Relaxed surfaces of HgTiO3 (R3c)

Miller indices refer to the conventional cell with roughly a = 5.4 Å, c = 13.6 Å. A slab's termination, or an adsorbate's site, needn't be the most stable one. Unless it was free, the lattice is the bulk crystal's, which may come from another functional.

A (11-20) slab (8 Hg, 24 O and 8 Ti atoms), relaxed in r2SCAN with the first 16 atoms held:
40
Lattice="5.5313 0 0 0.263 7.7244 0 0 0 25.0493" pbc="T T F"
O 5.59 1.92 10.718
Ti 0.129 0.088 11.175
Hg 2.925 1.995 11.175
Ti 0.26 3.95 11.175
Hg 3.057 5.857 11.175
O 5.722 5.782 11.632
O 3.914 0.323 12.301
O 1.726 3.531 12.291
O 1.148 0.323 12.748
O 4.491 3.531 12.758
O 2.956 5.782 13.417
Ti 2.895 0.088 13.874
Hg 0.159 1.995 13.874
Ti 3.026 3.95 13.874
Hg 0.291 5.857 13.874
O 2.825 1.92 14.331
O 1.082 0.054 7.546
O 4.697 3.654 7.584
Hg 0.111 1.851 7.775
O 3.018 5.744 8.06
Hg 0.32 5.808 8.254
Ti 3.163 3.999 8.612
Ti 2.701 0.02 8.662
O 2.837 1.885 8.661
O 4.663 7.38 9.506
O 1.301 4.199 9.575
O 4.028 4.139 10.189
O 1.966 7.468 10.17
O 1.262 4.139 14.86
O 4.731 7.468 14.879
O 4.067 4.199 15.474
O 1.897 7.38 15.543
Ti 5.466 0.02 16.387
O 0.072 1.885 16.388
Ti 0.397 3.999 16.437
Hg 3.086 5.808 16.795
O 0.252 5.744 16.989
Hg 2.876 1.851 17.274
O 3.848 0.054 17.503
O 1.931 3.654 17.465

A (10-14) slab (16 Hg, 48 O and 16 Ti atoms), relaxed in r2SCAN with the first 32 atoms held:
80
Lattice="9.4274 0 0 3.2454 8.8512 0 0 0 25.7562" pbc="T T F"
Ti 0.23 0.161 11.593
Hg 6.507 1.253 11.627
Ti 3.398 2.373 11.593
Hg 9.675 3.465 11.627
Ti 6.566 4.586 11.593
Hg 3.416 5.678 11.627
Ti 9.735 6.799 11.593
Hg 6.584 7.891 11.627
O 1.467 1.582 11.725
O 5.159 3.046 11.725
O 7.803 6.008 11.725
O 11.495 7.471 11.725
O 3.925 0.81 12.878
O 8.371 1.193 12.878
O 10.261 5.236 12.878
O 5.28 5.619 12.878
O 2.897 3.397 13.346
O 7.355 3.763 13.346
O 9.233 7.822 13.346
O 4.264 8.189 13.346
Ti 4.867 0.107 14.357
Hg 1.716 1.199 14.391
Ti 8.035 2.32 14.357
Hg 4.884 3.411 14.391
Ti 1.775 4.532 14.357
Hg 8.053 5.624 14.391
Ti 4.944 6.745 14.357
Hg 11.221 7.837 14.391
O 6.104 1.528 14.489
O 9.795 2.992 14.489
O 3.013 5.954 14.489
O 6.704 7.417 14.489
O 3.925 0.948 7.468
O 8.468 0.789 7.612
O 10.843 5.748 7.623
Hg 11.287 7.677 7.82
O 9.275 7.815 7.834
O 7.451 3.804 7.896
Hg 2.145 1.715 7.955
Hg 5.381 3.828 8.032
O 3.843 7.22 7.953
O 3.377 4.03 8.114
Hg 8.434 5.717 8.102
O 10.076 3 8.603
O 6.849 7.472 8.777
Ti 4.856 0.287 8.863
Ti 8.039 2.075 8.853
O 6.281 1.542 8.96
Ti 1.809 4.445 8.968
Ti 5.188 6.909 9.141
O 5.491 5.359 10.116
O 8.718 0.954 10.234
O 3.761 1.206 10.192
O 10.154 5.594 10.154
O 4.635 7.946 10.538
O 7.673 3.467 10.625
O 2.656 3.85 10.645
O 9.008 8.215 10.643
O 8.501 0.862 15.647
O 3.544 1.068 15.611
O 5.677 5.165 15.576
O 9.945 5.712 15.584
O 2.453 3.625 16.13
O 4.321 7.734 16.065
O 9.016 8.275 16.198
Ti 3.238 8.785 16.944
Ti 2.84 2.055 16.979
O 7.324 3.241 16.992
Ti 9.668 6.707 17.071
Hg 6.066 1.352 17.152
Ti 6.485 4.955 17.203
Hg 9.513 3.51 17.538
O 7.947 6.037 17.523
O 1.077 1.403 17.605
O 11.268 7.788 17.621
O 4.211 2.272 18.039
Hg 3.164 5.234 18.18
O 10.542 5.291 18.236
O 5.171 5.195 18.373
Hg 6.258 8.169 19.197

A (0001) slab (12 Hg, 36 O and 12 Ti atoms), relaxed in r2SCAN with the first 28 atoms held:
60
Lattice="5.3982 0 0 0 9.3499 0 0 0 28.409" pbc="T T F"
O 3.825 0.38 11.92
O 1.116 1.172 11.92
O 3.156 3.122 11.92
O 1.126 5.055 11.92
O 3.815 5.847 11.92
O 0.457 7.797 11.92
Hg 0 3.117 12.045
Hg 2.699 7.792 12.045
Ti 2.699 1.558 13.23
Ti 0 6.233 13.23
O 2.242 0.006 14.205
O 4.272 1.939 14.205
O 1.583 2.73 14.205
O 4.941 4.681 14.205
O 1.573 6.614 14.205
O 4.282 7.405 14.205
Hg 0 0 14.33
Hg 2.699 4.675 14.33
Ti 0 3.117 15.515
Ti 2.699 7.792 15.515
O 0.457 1.564 16.489
O 3.825 3.497 16.489
O 1.116 4.289 16.489
O 3.156 6.239 16.489
O 1.126 8.172 16.489
O 3.815 8.964 16.489
Hg 2.699 1.558 16.615
Hg 0 6.233 16.615
Hg 4.063 5.019 7.021
O 3.267 6.818 6.997
O 4.964 3.233 7.17
O 3.255 0.103 7.297
Hg 5.261 9.192 7.629
Hg 2.648 1.711 8.397
Ti 2.78 7.617 8.6
Ti 0.029 3.094 8.944
O 1.337 8.722 9.004
O 1.821 3.356 9.331
O 4.975 1.476 9.585
O 2.25 6.105 9.551
O 4.149 8.074 9.712
O 4.431 4.335 9.775
Hg 0.102 6.337 9.937
Ti 5.335 0.082 11.032
Ti 2.744 4.648 11.009
Ti 0.118 0.011 17.852
Ti 2.784 4.634 17.873
O 4.196 1.147 18.554
O 4.387 4.917 18.659
O 4.994 7.798 18.747
O 1.451 0.598 18.862
O 2.151 3.221 18.937
O 1.887 5.934 19.091
Ti 0.025 6.213 19.587
Ti 3.068 1.434 19.905
Hg 0.357 3.009 19.905
Hg 2.648 7.599 20.091
O 4.076 2.597 20.883
O 3.086 9.333 20.958
O 5.026 6.308 21.183

A (11-26) slab (24 Hg, 72 O and 24 Ti atoms), relaxed in r2SCAN with the first 46 atoms held:
120
Lattice="9.3499 0 0 -3.1166 14.1453 0 0 0 25.1634" pbc="T T F"
Hg 0 1.833 10.838
Hg 1.558 5.369 10.838
Hg 3.117 8.905 10.838
Hg 4.675 12.442 10.838
O 4.669 2.262 11.037
O -1.564 9.335 11.037
O 1.945 2.765 11.463
O 7.411 2.773 11.47
O 1.178 9.846 11.47
O 5.061 9.838 11.463
Ti 6.233 1.067 11.742
Ti 7.792 4.603 11.742
Ti 0 8.139 11.742
Ti 1.558 11.676 11.742
O -1.172 6.658 11.765
O 4.294 6.651 11.758
O -1.939 13.723 11.758
O 1.945 13.731 11.765
O 7.786 0.089 12.191
O 1.553 7.161 12.191
Hg 3.117 0.356 12.582
Hg 4.675 3.893 12.582
Hg 6.233 7.429 12.582
Hg -1.558 10.965 12.582
O -0.006 4.323 12.781
O 3.111 11.395 12.781
O 2.736 4.833 13.214
O 6.62 4.826 13.207
O 0.386 11.898 13.207
O 5.853 11.906 13.214
O 0.386 1.646 13.509
O 5.853 1.638 13.502
Ti 1.558 3.127 13.486
Ti 3.117 6.663 13.486
O -0.38 8.711 13.502
O 3.503 8.718 13.509
Ti 4.675 10.2 13.486
Ti 6.233 13.736 13.486
O 3.111 2.149 13.935
O 6.228 9.221 13.935
Hg 7.792 2.416 14.326
Hg 0 5.953 14.326
Hg 1.558 9.489 14.326
Hg 3.117 13.025 14.326
O 4.669 6.383 14.525
O -1.564 13.455 14.525
O 1.502 6.786 7.22
O 4.619 13.858 7.22
O -1.095 5.607 7.344
O 2.021 12.679 7.344
Hg 2.98 4.998 7.476
Hg 6.097 12.071 7.476
O 1.268 3.8 7.832
O 4.385 10.873 7.832
O 7.887 2.721 8.014
O 1.654 9.794 8.014
O 4.931 5.491 8.11
O -1.302 12.564 8.11
Hg 5.874 3.111 8.182
Hg -0.359 10.184 8.182
O 3.909 2.688 8.255
Ti -0.363 4.262 8.259
O 7.025 9.76 8.255
Ti 2.754 11.335 8.259
Ti 7.897 0.805 8.505
Hg 7.248 6.905 8.472
Ti 1.663 7.878 8.505
Hg 1.014 13.978 8.472
O 0.074 0.26 9.359
O 3.191 7.332 9.359
O 2.75 0.719 9.721
O 5.867 7.792 9.721
O 6.6 0.678 9.826
O 0.367 7.751 9.826
Ti 4.795 5.985 9.899
Ti -1.438 13.058 9.899
Ti 3.259 2.577 9.994
Ti 6.376 9.65 9.994
O -0.379 4.573 10.101
O 2.738 11.646 10.101
O 3.462 4.572 10.2
O 6.579 11.644 10.2
O 6.244 5.092 10.563
O 0.011 12.164 10.563
Ti 4.511 1.787 14.994
O 7.534 6.99 15.015
Ti -1.722 8.859 14.994
O 1.3 14.062 15.015
Ti 6.078 5.202 15.055
O 1.891 6.937 15.092
Ti -0.155 12.274 15.055
O 5.008 14.01 15.092
O 5.194 3.647 15.258
O 1.271 3.675 15.292
O -1.039 10.719 15.258
O 4.388 10.747 15.292
O 7.813 4.129 15.694
O 1.58 11.202 15.694
Ti -0.026 3.507 16.588
Ti 3.09 10.579 16.588
O 3.697 1.991 16.723
O 6.814 9.063 16.723
Ti 8.22 0.073 16.94
Hg 1.817 0.519 16.887
Ti 1.987 7.146 16.94
Hg 4.934 7.591 16.887
O 6.114 5.833 16.994
O -0.12 12.905 16.994
O -0.022 1.615 17.103
O 3.095 8.687 17.103
Hg 3.325 3.935 17.175
Hg 6.442 11.008 17.175
Hg -1.356 6.496 17.539
Hg 1.761 13.569 17.539
O 6.626 0.47 17.582
O 0.393 7.542 17.582
O 2.987 5.841 17.662
O 6.104 12.913 17.662
O 0.285 4.6 17.828
O 3.401 11.672 17.828

A (02-21) slab (20 Hg, 60 O and 20 Ti atoms), relaxed in r2SCAN with the first 36 atoms held:
100
Lattice="9.6561 0 0 3.0178 10.366 0 0 0 26.2479" pbc="T T F"
O 8.059 2.103 11.205
O 9.568 7.287 11.205
Ti 6.635 0.879 11.416
Ti 8.144 6.062 11.416
O 6.399 4.922 11.577
O 7.908 10.105 11.577
O 0.947 3.011 11.958
Hg 1.691 5.13 11.985
O 2.456 8.194 11.958
Hg 3.2 10.313 11.985
O 5.52 2.377 12.357
O 7.028 7.56 12.357
Ti 4.976 4.174 12.568
Ti 6.485 9.357 12.568
O 2.607 0.89 12.729
O 4.116 6.073 12.729
O 7.179 0.245 13.111
Hg 8.179 3.241 13.137
O 8.688 5.428 13.111
Hg 9.688 8.424 13.137
O 3.231 3.509 13.509
O 4.739 8.692 13.509
Ti 1.807 2.285 13.721
Ti 3.316 7.468 13.721
O 9.718 1.144 13.881
O 11.227 6.327 13.881
Hg 5.011 1.352 14.289
O 5.775 4.417 14.263
Hg 6.52 6.535 14.289
O 7.284 9.6 14.263
O 10.348 3.783 14.661
O 11.857 8.966 14.661
Ti 8.295 0.396 14.873
Ti 9.804 5.579 14.873
O 7.435 2.295 15.033
O 8.944 7.478 15.033
O 6.342 1.055 7.146
O 7.714 6.207 7.249
O 0.745 0.457 7.368
Hg 8.325 0.734 7.397
Hg 1.43 2.398 7.574
Hg 9.535 5.504 7.931
O 5.411 8.316 8.028
O 3.868 3.017 8.084
Ti 4.952 1.553 8.218
O 1.651 4.388 8.209
Ti 6.316 6.735 8.25
O 5.07 5.369 8.638
O 3.789 0.171 8.66
O 8.644 2.897 8.683
O 9.996 7.886 8.698
Hg 8.293 9.046 8.949
Ti 4.537 9.682 8.973
Ti 3.372 4.71 9.167
O 2.98 8.91 9.231
Hg 6.786 3.891 9.413
O 5.759 1.801 9.812
O 7.095 6.877 9.839
O 1.052 1.3 9.925
O 2.57 6.254 9.918
Ti 11.113 8.1 10.141
Ti 9.529 2.76 10.325
O 9.058 4.723 10.484
O 10.471 9.9 10.479
O 5.214 9.301 10.749
Hg 3.318 1.651 10.755
O 3.739 3.934 10.765
Hg 4.721 7.15 10.873
Hg 5.042 9.876 15.392
O 2.508 1.653 15.475
Hg 3.318 4.512 15.486
O 3.947 6.716 15.492
O 7.996 5.041 15.763
O 9.648 10.165 15.771
Ti 6.741 3.651 15.94
Ti 8.279 8.952 16.099
O 4.83 3.016 16.35
O 6.148 8.026 16.404
O 9.324 0.709 16.475
O 10.82 5.914 16.47
Hg 11.05 8.248 16.867
O 4.232 0.153 16.955
Ti 4.696 7.161 17.126
Hg 9.599 3.096 17.221
Ti 3.407 1.63 17.291
O 7.513 3.163 17.595
O 2.028 3.503 17.593
O 8.967 8.254 17.615
O 3.569 8.643 17.617
O 5.997 5.938 18.043
Ti 0.267 0.088 18.05
Ti 1.766 5.277 18.065
O 1.879 0.904 18.227
O 3.425 6.005 18.22
Hg 8.097 6.033 18.324
Hg 5.184 4.11 18.67
Hg 6.596 1.166 18.812
O 4.708 2.097 18.878
O 8.459 0.372 19.076
O 9.982 5.623 19.09

A (10-10) slab (14 Hg, 42 O and 14 Ti atoms), relaxed in r2SCAN with the first 26 atoms held:
70
Lattice="5.3982 0 0 0 13.709 0 0 0 24.8166" pbc="T T F"
O 4.941 1.13 10.841
Hg 2.699 1.256 10.847
Ti 2.699 4.726 10.847
O 0.457 7.985 10.841
Hg 2.699 8.11 10.847
Ti 2.699 11.58 10.847
O 1.116 3.415 11.233
O 4.282 10.27 11.233
O 3.825 3.415 12.025
O 1.573 10.27 12.025
Ti 0 2.441 12.405
O 2.242 5.7 12.4
Hg 0 5.825 12.405
Ti 0 9.295 12.405
O 3.156 12.554 12.4
Hg 0 12.68 12.405
O 1.583 1.13 12.792
O 3.815 7.985 12.792
O 4.272 1.13 13.583
O 1.126 7.985 13.583
Ti 2.699 0.156 13.964
O 0.457 3.415 13.958
Hg 2.699 3.541 13.964
Ti 2.699 7.011 13.964
O 4.941 10.27 13.958
Hg 2.699 10.395 13.964
O 2.399 3.293 6.526
O 2.999 10.147 6.526
Hg 3.518 4.878 6.977
Hg 1.88 11.733 6.977
O 4.832 6.139 7.685
O 0.567 12.994 7.685
Ti 2.636 2.244 8.01
Ti 2.762 9.098 8.01
O 3.881 0.958 8.101
O 1.517 7.812 8.101
O 1.104 1.666 8.769
O 4.295 8.521 8.769
Ti 5.196 0.079 9.132
Ti 0.203 6.934 9.132
O 3.246 3.4 9.326
Hg 0.038 3.659 9.285
O 2.152 10.255 9.326
Hg 5.36 10.513 9.285
O 1.411 5.517 9.64
O 3.987 12.371 9.64
O 4.112 5.865 10.43
O 1.286 12.72 10.43
O 4.087 5.559 14.391
O 1.311 12.414 14.391
O 1.343 5.991 15.229
O 4.055 12.845 15.229
O 2.125 1.209 15.501
O 3.274 8.064 15.501
Hg 5.311 1.087 15.574
Hg 0.087 7.941 15.574
Ti 0.082 4.717 15.678
Ti 5.316 11.571 15.678
O 4.201 3.019 15.998
O 1.197 9.874 15.998
O 1.408 3.658 16.658
O 3.99 10.513 16.658
Ti 2.685 2.455 16.805
Ti 2.713 9.31 16.805
O 4.771 5.351 17.216
O 0.627 12.206 17.216
Hg 3.551 6.706 17.914
Hg 1.847 13.56 17.914
O 2.922 1.467 18.336
O 2.476 8.321 18.336

A (10-14) slab (32 Hg, 96 O and 32 Ti atoms), relaxed in r2SCAN with the first 64 atoms held:
160
Lattice="10.7964 0 0 0 15.4578 0 0 0 25.7562" pbc="T T F"
Ti 0 0.281 11.593
Ti 5.398 0.281 11.593
Hg 2.699 2.187 11.627
Hg 8.097 2.187 11.627
Ti 0 4.145 11.593
Ti 5.398 4.145 11.593
Hg 2.699 6.052 11.627
Hg 8.097 6.052 11.627
Ti 0 8.009 11.593
Ti 5.398 8.009 11.593
Hg 2.699 9.916 11.627
Hg 8.097 9.916 11.627
Ti 0 11.874 11.593
Ti 5.398 11.874 11.593
Hg 2.699 13.781 11.627
Hg 8.097 13.781 11.627
O 4.941 2.109 11.725
O 10.339 2.109 11.725
O 0.457 5.973 11.725
O 5.855 5.973 11.725
O 4.941 9.838 11.725
O 10.339 9.838 11.725
O 0.457 13.702 11.725
O 5.855 13.702 11.725
O 1.583 3.682 12.878
O 6.981 3.682 12.878
O 3.815 7.546 12.878
O 9.213 7.546 12.878
O 1.583 11.41 12.878
O 6.981 11.41 12.878
O 3.815 15.275 12.878
O 9.213 15.275 12.878
O 1.126 0.456 13.346
O 6.524 0.456 13.346
O 4.272 4.32 13.346
O 9.67 4.32 13.346
O 1.126 8.184 13.346
O 6.524 8.184 13.346
O 4.272 12.049 13.346
O 9.67 12.049 13.346
Ti 2.699 0.186 14.357
Ti 8.097 0.186 14.357
Hg 0 2.093 14.391
Hg 5.398 2.093 14.391
Ti 2.699 4.051 14.357
Ti 8.097 4.051 14.357
Hg 0 5.958 14.391
Hg 5.398 5.958 14.391
Ti 2.699 7.915 14.357
Ti 8.097 7.915 14.357
Hg 0 9.822 14.391
Hg 5.398 9.822 14.391
Ti 2.699 11.78 14.357
Ti 8.097 11.78 14.357
Hg 0 13.687 14.391
Hg 5.398 13.687 14.391
O 3.156 2.015 14.489
O 8.554 2.015 14.489
O 2.242 5.879 14.489
O 7.64 5.879 14.489
O 3.156 9.743 14.489
O 8.554 9.743 14.489
O 2.242 13.608 14.489
O 7.64 13.608 14.489
O 1.462 3.643 7.458
O 3.859 7.423 7.55
O 5.028 12.583 7.709
O 6.567 0.815 7.805
O 9.413 4.8 7.769
O 6.738 8.47 7.757
Hg 5.619 14.479 7.78
O 4.296 4.176 7.914
Hg 10.592 6.415 7.893
O 1.023 8.071 7.891
O 9.659 12.259 7.932
O 0.975 0.253 7.98
Hg 5.434 2.503 7.974
Hg 5.049 9.569 7.967
Hg 10.749 13.949 7.997
Hg 10.615 2.538 8.059
Hg 5.463 6.105 8.283
O 3.234 10.499 8.255
O 2.602 13.761 8.546
O 8.61 2.293 8.698
Ti 3.581 12.253 8.72
O 3.052 1.923 8.815
Ti 2.577 3.879 8.79
Hg 0.547 9.911 8.797
O 7.857 14.028 8.803
O 7.524 6.157 8.939
Ti 2.692 7.499 8.869
O 8.541 10.032 8.938
O 2.274 5.804 9.048
Ti 2.507 0.232 9.051
Ti 8.087 0.327 9.135
Ti 8.193 4.277 9.077
Ti 7.954 8.185 9.074
Ti 8.279 11.865 9.069
O 9.683 0.057 10.117
O 6.605 3.816 10.074
O 9.626 7.716 10.11
O 0.928 11.497 10.071
O 1.141 3.665 10.244
O 4.237 7.687 10.199
O 6.554 11.625 10.15
O 4.281 15.34 10.191
O 7.02 0.573 10.592
O 9.232 4.452 10.556
O 1.598 8.299 10.613
O 6.949 8.349 10.578
O 3.821 12.154 10.588
O 9.169 12.161 10.649
O 1.613 0.451 10.664
O 3.83 4.328 10.697
O 6.487 11.409 15.516
O 1.167 3.56 15.583
O 6.402 3.699 15.565
O 4.129 7.347 15.644
O 9.693 7.497 15.581
O 1.07 11.321 15.587
O 4.305 15.269 15.563
O 9.765 15.265 15.578
O 9.17 4.147 16.108
O 7.014 0.305 16.165
O 1.626 0.392 16.222
O 6.815 8.162 16.175
O 3.768 11.872 16.217
O 9.226 12.049 16.255
O 3.645 4.128 16.555
Ti 10.707 3.609 16.947
Ti 5.432 11.896 16.929
Ti 5.319 0.055 17.029
Ti 5.37 7.452 17.012
Ti 10.688 0.028 17.089
Hg 2.817 2.002 17.056
Ti 5.588 3.836 17.127
O 1.325 7.644 17.095
Ti 0.183 11.596 17.107
Hg 2.419 5.805 17.202
Ti 10.318 7.915 17.245
Hg 8.17 13.685 17.204
O 5.109 1.977 17.431
O 5.945 13.61 17.365
O 5.676 5.686 17.528
O 9.956 9.765 17.46
O 0.47 13.543 17.481
O 10.715 1.852 17.588
Hg 7.91 10.09 17.684
Hg 2.476 13.958 17.895
Hg 8.094 1.718 18.101
O 0.502 4.76 18.085
Hg 8.302 5.312 18.236
O 4.356 8.325 18.209
Hg 2.896 9.684 18.17
O 6.034 10.708 18.166
O 7.16 3.558 18.318
O 1.427 11.037 18.302
O 4.042 15.108 18.347
O 9.139 15.386 18.258
O 9.289 7.052 18.42
